Relaxed crystal structures

KNa2Bi (Fm-3m), relaxed in HSEsol:
{"group": "Fm-3m", "cell": {"a": 7.803}, "sites": [["K", "4a", 0, 0, 0], ["Na", "8c", 0.25, 0.25, 0.25], ["Bi", "4b", 0.5, 0.5, 0.5]]}

K2AgBi (Cmcm), relaxed in HSEsol:
{"group": "Cmcm", "cell": {"a": 10.585, "b": 8.362, "c": 6.327}, "sites": [["K", "8g", 0.3275, 0.151, 0.25], ["Ag", "4a", 0, 0, 0], ["Bi", "4c", 0, 0.2695, 0.25]]}

CsK2Bi (Fm-3m), relaxed in HSEsol:
{"group": "Fm-3m", "cell": {"a": 8.677}, "sites": [["Cs", "4a", 0, 0, 0], ["K", "8c", 0.25, 0.25, 0.25], ["Bi", "4b", 0.5, 0.5, 0.5]]}

Cs2AgBi (Cmcm), relaxed in HSEsol:
{"group": "Cmcm", "cell": {"a": 11.648, "b": 8.508, "c": 6.868}, "sites": [["Cs", "8g", 0.3321, 0.1587, 0.25], ["Ag", "4a", 0, 0, 0], ["Bi", "4c", 0, 0.2523, 0.25]]}

K2CuBi (Cmcm), relaxed in HSEsol:
{"group": "Cmcm", "cell": {"a": 10.643, "b": 7.913, "c": 6.335}, "sites": [["K", "8g", 0.3325, 0.1612, 0.25], ["Cu", "4a", 0, 0, 0], ["Bi", "4c", 0, 0.2546, 0.25]]}

NaLi2Bi (Fm-3m), relaxed in HSEsol:
{"group": "Fm-3m", "cell": {"a": 6.889}, "sites": [["Na", "4a", 0, 0, 0], ["Li", "8c", 0.25, 0.25, 0.25], ["Bi", "4b", 0.5, 0.5, 0.5]]}

Cs2LiBi (Cmcm), relaxed in HSEsol:
{"group": "Cmcm", "cell": {"a": 11.679, "b": 8.891, "c": 6.764}, "sites": [["Cs", "8g", 0.3332, 0.1393, 0.25], ["Li", "4a", 0, 0, 0], ["Bi", "4c", 0, 0.2414, 0.25]]}

CsLi2Bi (Pmmn), relaxed in HSEsol:
{"group": "Pmmn", "origin": 2, "cell": {"a": 4.862, "b": 7.54, "c": 7.056}, "sites": [["Cs", "2b", 0.25, 0.75, 0.3974], ["Li", "4e", 0.25, 0.5624, 0.9184], ["Bi", "2a", 0.25, 0.25, 0.1458]]}

Cs2CuBi (Cmcm), relaxed in HSEsol:
{"group": "Cmcm", "cell": {"a": 11.763, "b": 7.896, "c": 7.011}, "sites": [["Cs", "8g", 0.3368, 0.178, 0.25], ["Cu", "4a", 0, 0, 0], ["Bi", "4c", 0, 0.2362, 0.25]]}

Rb2CuBi (Cmcm), relaxed in HSEsol:
{"group": "Cmcm", "cell": {"a": 11.134, "b": 7.956, "c": 6.671}, "sites": [["Rb", "8g", 0.3351, 0.1674, 0.25], ["Cu", "4a", 0, 0, 0], ["Bi", "4c", 0, 0.2444, 0.25]]}

Cs2NaBi (P63/mmc), relaxed in HSEsol:
{"group": "P6_3/mmc", "cell": {"a": 5.836, "c": 12.46}, "sites": [["Cs", "4f", "1/3", "2/3", 0.5873], ["Na", "2b", 0, 0, 0.25], ["Bi", "2c", "1/3", "2/3", 0.25]]}

Cs2AgBi (Cmme), relaxed in HSEsol:
{"group": "Cmme", "cell": {"a": 12.096, "b": 7.282, "c": 7.96}, "sites": [["Cs", "8n", 0.1638, 0.25, 0.7182], ["Ag", "4c", 0, 0, 0], ["Bi", "4g", 0, 0.25, 0.2602]]}

Cs2AgBi (P63/mmc), relaxed in HSEsol:
{"group": "P6_3/mmc", "cell": {"a": 5.245, "c": 14.05}, "sites": [["Cs", "4f", "1/3", "2/3", 0.5951], ["Ag", "2b", 0, 0, 0.25], ["Bi", "2c", "1/3", "2/3", 0.25]]}
